Relaxed crystal structures

Mg3MnScN4 (I-4m2), relaxed in r2SCAN:
{"group": "I-4m2", "cell": {"a": 3.781, "c": 17.971}, "sites": [["Mg", "2a", 0, 0, 0], ["Mg", "4f", 0, 0.5, 0.6508], ["Mn", "2b", 0, 0, 0.5], ["Sc", "2c", 0, 0.5, 0.25], ["N", "4e", 0, 0, 0.3038], ["N", "4f", 0, 0.5, 0.5367]]}

Mg3MnScN4 (P21/m), relaxed in r2SCAN:
{"group": "P2_1/m", "cell": {"a": 5.715, "b": 3.323, "c": 11.277, "beta": 89.94}, "sites": [["Sc", "2e", 0.7499, 0.25, 0.0016], ["N", "2e", 0.0827, 0.25, 0.1108], ["N", "2e", 0.5825, 0.75, 0.1167], ["Mg", "2e", 0.4094, 0.25, 0.202], ["Mg", "2e", 0.9217, 0.75, 0.1989], ["N", "2e", 0.3964, 0.25, 0.3867], ["N", "2e", 0.9316, 0.75, 0.3853], ["Mn", "2e", 0.0768, 0.25, 0.4156], ["Mg", "2e", 0.5799, 0.75, 0.4132]]}

Mg3MnScN4 (Pmc21), relaxed in r2SCAN:
{"group": "Pmc2_1", "cell": {"a": 3.312, "b": 5.681, "c": 22.586}, "sites": [["Mg", "2a", 0, 0.0018, 0], ["Mg", "2a", 0, 0.0358, 0.1975], ["Mg", "2a", 0, 0.3618, 0.8002], ["Mg", "2b", 0.5, 0.1919, 0.2972], ["Mg", "2b", 0.5, 0.488, 0.5004], ["Mg", "2b", 0.5, 0.492, 0.1956], ["Mn", "2a", 0, 0.3347, 0.0942], ["Mn", "2b", 0.5, 0.1513, 0.613], ["Sc", "2a", 0, 0.3282, 0.4022], ["Sc", "2b", 0.5, 0.1672, 0.8986], ["N", "2a", 0, 0.0067, 0.5949], ["N", "2a", 0, 0.0106, 0.8451], ["N", "2a", 0, 0.3413, 0.9646], ["N", "2a", 0, 0.3516, 0.2362], ["N", "2b", 0.5, 0.1535, 0.695], ["N", "2b", 0.5, 0.1591, 0.4595], ["N", "2b", 0.5, 0.481, 0.5967], ["N", "2b", 0.5, 0.4999, 0.3512]]}

Mg3MnScN4 (Cm), relaxed in r2SCAN:
{"group": "Cm", "cell": {"a": 10.509, "b": 3.974, "c": 7.202, "beta": 132.1}, "sites": [["Mg", "2a", 0, 0, 0], ["Mg", "2a", 0.1826, 0, 0.634], ["Mg", "2a", 0.4944, 0, 0.2996], ["Mn", "2a", 0.8351, 0, 0.4689], ["Sc", "2a", 0.6717, 0, 0.9368], ["N", "2a", 0.0799, 0, 0.7958], ["N", "2a", 0.5951, 0, 0.1384], ["N", "2a", 0.7487, 0, 0.6549], ["N", "2a", 0.9221, 0, 0.2788]]}

Mg3Sc2N4 (Cm), no spin, relaxed in r2SCAN:
{"group": "Cm", "cell": {"a": 11.302, "b": 3.76, "c": 7.845, "beta": 133.17}, "sites": [["Mg", "2a", 0, 0, 0], ["Mg", "2a", 0.1809, 0, 0.6703], ["Mg", "2a", 0.5199, 0, 0.3257], ["Sc", "2a", 0.6967, 0, 0.0032], ["Sc", "2a", 0.8494, 0, 0.5069], ["N", "2a", 0.0971, 0, 0.8355], ["N", "2a", 0.6074, 0, 0.1648], ["N", "2a", 0.7611, 0, 0.6755], ["N", "2a", 0.9361, 0, 0.322]]}

Mg3MnScN4 (C2/m), relaxed in r2SCAN:
{"group": "C2/m", "cell": {"a": 10.029, "b": 4.254, "c": 9.845, "beta": 91.11}, "sites": [["Mn", "4i", 0.0463, 0, 0.1458], ["N", "4i", 0.1294, 0, 0.9589], ["Mg", "4i", 0.1784, 0.5, 0.9425], ["N", "4i", 0.2279, 0, 0.2361], ["Mg", "4i", 0.2659, 0.5, 0.2568], ["N", "4i", 0.9598, 0, 0.3265], ["Mg", "4i", 0.9478, 0.5, 0.3633], ["Sc", "4i", 0.1507, 0, 0.4355], ["N", "4i", 0.1535, 0.5, 0.4508]]}

Mg3MnScN4 (P2/m), relaxed in r2SCAN:
{"group": "P2/m", "cell": {"a": 5.724, "b": 3.329, "c": 11.291, "beta": 90.25}, "sites": [["Sc", "1a", 0, 0, 0], ["Sc", "1e", 0.5, 0.5, 0], ["N", "2m", 0.3326, 0, 0.1113], ["N", "2n", 0.8346, 0.5, 0.1156], ["Mg", "2m", 0.6638, 0, 0.1996], ["Mg", "2n", 0.1721, 0.5, 0.2005], ["N", "2m", 0.6546, 0, 0.3826], ["N", "2n", 0.184, 0.5, 0.3883], ["Mn", "2m", 0.3392, 0, 0.4125], ["Mg", "2n", 0.832, 0.5, 0.4123]]}

Mg3MnScN4 (P21/m), relaxed in r2SCAN:
{"group": "P2_1/m", "cell": {"a": 7.768, "b": 3.251, "c": 8.736, "beta": 83.65}, "sites": [["Sc", "2e", 0.832, 0.25, 0.961], ["N", "2e", 0.9825, 0.25, 0.1665], ["N", "2e", 0.6667, 0.75, 0.0577], ["N", "2e", 0.3138, 0.75, 0.2556], ["Mg", "2e", 0.8188, 0.75, 0.2414], ["Mg", "2e", 0.1594, 0.25, 0.3257], ["Mg", "2e", 0.483, 0.25, 0.1341], ["Mn", "2e", 0.3976, 0.75, 0.4476], ["N", "2e", 0.3266, 0.25, 0.5413]]}

Mg3MnScN4 (P2/c), relaxed in r2SCAN:
{"group": "P2/c", "cell": {"a": 11.292, "b": 6.634, "c": 5.722, "beta": 90.22}, "sites": [["Sc", "2e", 0, 0.1248, 0.25], ["Sc", "2e", 0, 0.6245, 0.25], ["N", "4g", 0.111, 0.8753, 0.0837], ["N", "4g", 0.1162, 0.375, 0.0838], ["Mg", "4g", 0.1984, 0.878, 0.4146], ["Mg", "4g", 0.2021, 0.3706, 0.4218], ["N", "4g", 0.3843, 0.8857, 0.407], ["N", "4g", 0.3868, 0.3594, 0.4322], ["Mn", "4g", 0.4159, 0.8827, 0.0859], ["Mg", "4g", 0.4132, 0.3734, 0.0855]]}

Mg3MnScN4 (P2/c), relaxed in r2SCAN:
{"group": "P2/c", "cell": {"a": 11.499, "b": 6.622, "c": 5.707, "beta": 80.85}, "sites": [["Sc", "2e", 0, 0.8753, 0.25], ["Sc", "2e", 0, 0.3757, 0.25], ["N", "4g", 0.1122, 0.8751, 0.8796], ["N", "4g", 0.1138, 0.3755, 0.8824], ["Mg", "4g", 0.1981, 0.8781, 0.5166], ["Mg", "4g", 0.201, 0.3703, 0.523], ["N", "4g", 0.3854, 0.8856, 0.4447], ["N", "4g", 0.3866, 0.3593, 0.4695], ["Mn", "4g", 0.4168, 0.8827, 0.1131], ["Mg", "4g", 0.415, 0.3735, 0.1131]]}

Mg3MnScN4 (P2/m), relaxed in r2SCAN:
{"group": "P2/m", "cell": {"a": 5.696, "b": 10.009, "c": 11.308, "beta": 90.21}, "sites": [["Sc", "1a", 0, 0, 0], ["Sc", "2i", 0, 0.3345, 0], ["Sc", "2j", 0.5, 0.1675, 0], ["Sc", "1e", 0.5, 0.5, 0], ["N", "2m", 0.3328, 0, 0.1135], ["N", "4o", 0.3334, 0.3321, 0.1149], ["N", "4o", 0.8322, 0.1658, 0.1115], ["N", "2n", 0.8324, 0.5, 0.1138], ["Mg", "2m", 0.6659, 0, 0.1979], ["Mg", "4o", 0.671, 0.3309, 0.2005], ["Mg", "4o", 0.1631, 0.1643, 0.198], ["Mg", "2n", 0.169, 0.5, 0.2044], ["N", "2m", 0.6682, 0, 0.386], ["N", "4o", 0.6827, 0.3182, 0.3856], ["N", "4o", 0.15, 0.1575, 0.384], ["N", "2n", 0.1765, 0.5, 0.3849], ["Mn", "2m", 0.3287, 0, 0.4209], ["Mn", "4o", 0.8326, 0.1621, 0.4146], ["Mg", "4o", 0.3313, 0.3293, 0.4109], ["Mg", "2n", 0.8345, 0.5, 0.4175]]}

Mg3MnScN4 (P21/c), relaxed in r2SCAN:
{"group": "P2_1/c", "cell": {"a": 11.295, "b": 6.651, "c": 5.727, "beta": 89.94}, "sites": [["Sc", "4e", -0.0002, 0.8754, 0.2483], ["N", "4e", 0.1107, 0.627, 0.0827], ["N", "4e", 0.1163, 0.1226, 0.082], ["Mg", "4e", 0.2007, 0.6293, 0.4116], ["Mg", "4e", 0.1992, 0.1215, 0.4198], ["N", "4e", 0.3887, 0.6371, 0.4036], ["N", "4e", 0.382, 0.116, 0.4274], ["Mn", "4e", 0.4147, 0.6223, 0.0768], ["Mg", "4e", 0.4104, 0.1227, 0.0852]]}

Mg3MnScN4 (P2/c), relaxed in HSE06:
{"group": "P2/c", "cell": {"a": 11.316, "b": 6.621, "c": 5.744, "beta": 90.06}, "sites": [["Sc", "2e", 0, 0.125, 0.25], ["Sc", "2e", 0, 0.6235, 0.25], ["N", "4g", 0.1108, 0.8755, 0.0834], ["N", "4g", 0.1147, 0.3756, 0.0841], ["Mg", "4g", 0.197, 0.8761, 0.4143], ["Mg", "4g", 0.2013, 0.3714, 0.4207], ["N", "4g", 0.3821, 0.8812, 0.4042], ["N", "4g", 0.3856, 0.3598, 0.432], ["Mn", "4g", 0.4116, 0.8841, 0.0841], ["Mg", "4g", 0.4133, 0.3738, 0.0866]]}

Mg3MnScN4 (Cm), relaxed in HSE06:
{"group": "Cm", "cell": {"a": 10.598, "b": 3.931, "c": 7.258, "beta": 132.24}, "sites": [["Mg", "2a", 0, 0, 0], ["Mg", "2a", 0.1818, 0, 0.6384], ["Mg", "2a", 0.4985, 0, 0.3045], ["Mn", "2a", 0.837, 0, 0.4739], ["Sc", "2a", 0.6743, 0, 0.9463], ["N", "2a", 0.0806, 0, 0.7994], ["N", "2a", 0.5982, 0, 0.1448], ["N", "2a", 0.7513, 0, 0.6574], ["N", "2a", 0.9224, 0, 0.2853]]}

Mg3MnScN4 (P21/m), relaxed in HSE06:
{"group": "P2_1/m", "cell": {"a": 6.279, "b": 4.364, "c": 15.281, "beta": 90.64}, "sites": [["Mg", "2e", 0.1139, 0.25, 0.3481], ["Mg", "2e", 0.1326, 0.25, 0.7518], ["Mg", "2e", 0.3868, 0.25, 0.9521], ["Mg", "2e", 0.3816, 0.25, 0.1455], ["Mg", "2e", 0.6307, 0.25, 0.3482], ["Mg", "2e", 0.8662, 0.25, 0.9461], ["Mn", "2e", 0.6262, 0.25, 0.7304], ["Mn", "2e", 0.8718, 0.25, 0.1235], ["Sc", "2e", 0.1268, 0.25, 0.5497], ["Sc", "2e", 0.6266, 0.25, 0.5466], ["N", "2e", 0.1085, 0.25, 0.0622], ["N", "2e", 0.3698, 0.25, 0.4549], ["N", "2e", 0.3933, 0.25, 0.6619], ["N", "2e", 0.6168, 0.25, 0.8433], ["N", "2e", 0.6372, 0.25, 0.054], ["N", "2e", 0.8653, 0.25, 0.2369], ["N", "2e", 0.8609, 0.25, 0.6646], ["N", "2e", 0.8771, 0.25, 0.4498]]}
